Relaxed structures from a DFT study of Y on Hf's site next to interstitial H in HfO2 (P21/c)

They can include metastable forms, forms that only their symmetry keeps from distorting, and reference structures, such as a clean host or a free molecule. Many lattices were held, and may come from another functional. Learned potentials proposed many of the starting structures, and made any amorphous part.

A supercell with the defect (1 H, 47 Hf, 96 O and 1 Y atoms), relaxed in r2SCAN:
145
Lattice="-4.2489 10.3633 -5.2169 4.2489 10.3633 5.2169 11.0918 -5.1816 -5.2374" pbc="T T T"
Hf 7.728 5.394 -8.934
O 6.161 6.518 -7.957
O 6.656 3.849 -7.73
O 6.66 9.024 -7.746
O 8.463 0.853 -7.025
O 3.37 6.048 -7.035
O 8.461 6.034 -7.029
O 8.475 11.219 -7.034
Hf 5.096 4.976 -6.757
Hf 5.093 10.151 -6.764
Hf 7.305 2.381 -6.32
Hf 2.195 7.558 -6.315
Hf 7.301 7.559 -6.325
O 9.02 -1.756 -6.056
O 3.933 8.617 -6.083
O 9.029 8.624 -6.051
O 9.042 3.445 -6.049
O 3.933 3.475 -6.026
O -1.215 8.645 -6.026
O 5.736 11.624 -5.358
O 10.834 -3.936 -5.35
O 10.791 1.223 -5.341
O 5.746 1.257 -5.342
O 0.611 6.45 -5.328
O 5.739 6.44 -5.343
O 10.84 6.428 -5.34
O 0.622 11.622 -5.338
O 10.844 11.616 -5.35
O 6.237 9.122 -5.157
O 6.24 3.934 -5.117
O 1.095 9.103 -5.125
O 8.034 1.743 -4.408
O 2.944 6.892 -4.432
O 8.037 6.918 -4.419
O -2.198 12.089 -4.412
O 2.939 12.097 -4.408
O 8.056 12.093 -4.441
Hf 4.671 8.01 -4.169
Hf 4.671 13.185 -4.152
Hf 9.767 13.171 -4.154
Hf 9.764 -2.381 -4.15
Hf 4.675 2.806 -4.134
Hf 9.746 2.817 -4.134
Hf -0.467 7.99 -4.145
Hf 9.764 7.987 -4.144
Hf -0.468 13.164 -4.135
Hf 6.872 0.212 -3.709
Hf 11.981 0.203 -3.71
Hf 1.766 5.405 -3.706
Hf 6.858 5.413 -3.704
Hf 11.987 5.4 -3.727
Hf 1.756 10.577 -3.71
Hf 6.887 10.58 -3.72
Hf 11.972 10.577 -3.712
Hf 6.87 15.762 -3.703
O 8.604 -0.852 -3.457
O 3.45 9.474 -3.524
O 3.473 4.302 -3.414
O 8.587 4.333 -3.439
O -1.646 9.496 -3.425
O 8.621 9.518 -3.445
O 3.487 14.682 -3.427
O 8.594 14.677 -3.437
O 5.391 11.78 -2.767
O 5.311 1.335 -2.724
O 10.417 1.339 -2.741
O 0.16 6.492 -2.714
O 5.262 6.517 -2.718
O 10.41 6.516 -2.737
O 0.115 11.699 -2.739
O 10.414 11.705 -2.737
O 5.301 16.891 -2.724
O 5.876 8.985 -2.576
O 5.798 -1.329 -2.51
O 0.673 3.838 -2.508
O 5.795 3.849 -2.502
O 10.9 3.853 -2.525
O 0.655 8.997 -2.507
O 10.91 9.024 -2.509
O 0.677 14.21 -2.503
O 5.801 14.248 -2.5
O 2.501 0.868 -1.806
O 7.616 0.86 -1.808
O 12.719 6.03 -1.833
O 2.495 6.071 -1.803
O 7.606 6.056 -1.815
O 2.357 11.206 -1.813
O 7.626 11.23 -1.809
O 2.497 16.409 -1.804
Hf 4.225 -0.217 -1.53
Hf -0.923 4.927 -1.535
Hf 4.222 4.94 -1.528
Hf 9.332 4.974 -1.541
Hf -0.898 10.161 -1.538
Y 4.266 10.249 -1.54
Hf 9.341 10.153 -1.534
Hf -0.897 15.319 -1.516
Hf 4.227 15.334 -1.523
H 3.474 7.66 -1.425
Hf 1.314 2.369 -1.09
Hf 6.446 2.369 -1.091
Hf 11.552 2.375 -1.112
Hf 1.162 7.5 -1.087
Hf 11.54 7.544 -1.106
Hf 6.443 7.573 -1.098
Hf 1.308 12.743 -1.091
Hf 6.475 12.767 -1.09
Hf 1.326 17.915 -1.076
O 13.281 3.451 -0.855
O 3.091 8.41 -0.925
O 3.033 3.456 -0.814
O 8.163 3.462 -0.833
O 8.163 8.645 -0.818
O 3.058 13.805 -0.825
O 4.849 6.433 -0.116
O 9.975 6.435 -0.124
O 4.951 11.718 -0.037
O 0.239 3.916 0.102
O 5.358 3.922 0.102
O 10.481 3.93 0.089
O 0.261 9.089 0.098
O 10.475 9.103 0.098
O 0.234 14.291 0.116
O 5.371 14.323 0.102
O 0.24 19.47 0.115
O 5.359 9.06 0.17
O 2.032 6.908 0.807
O 7.186 6.894 0.796
O 12.29 6.905 0.79
O 2.071 12.093 0.806
O 7.245 12.063 0.799
O 2.061 17.267 0.814
Hf 3.808 7.943 1.144
Hf 8.903 7.989 1.078
Hf 3.803 13.169 1.079
Hf 6.02 5.386 1.514
Hf 6.016 10.586 1.518
O 2.635 9.502 1.721
O 2.613 4.314 1.8
O 7.729 9.486 1.802
O 2.602 14.678 1.79
O 4.436 6.503 2.503
O 4.428 11.688 2.509
O 4.913 9.016 2.74
Hf 3.359 10.151 3.688
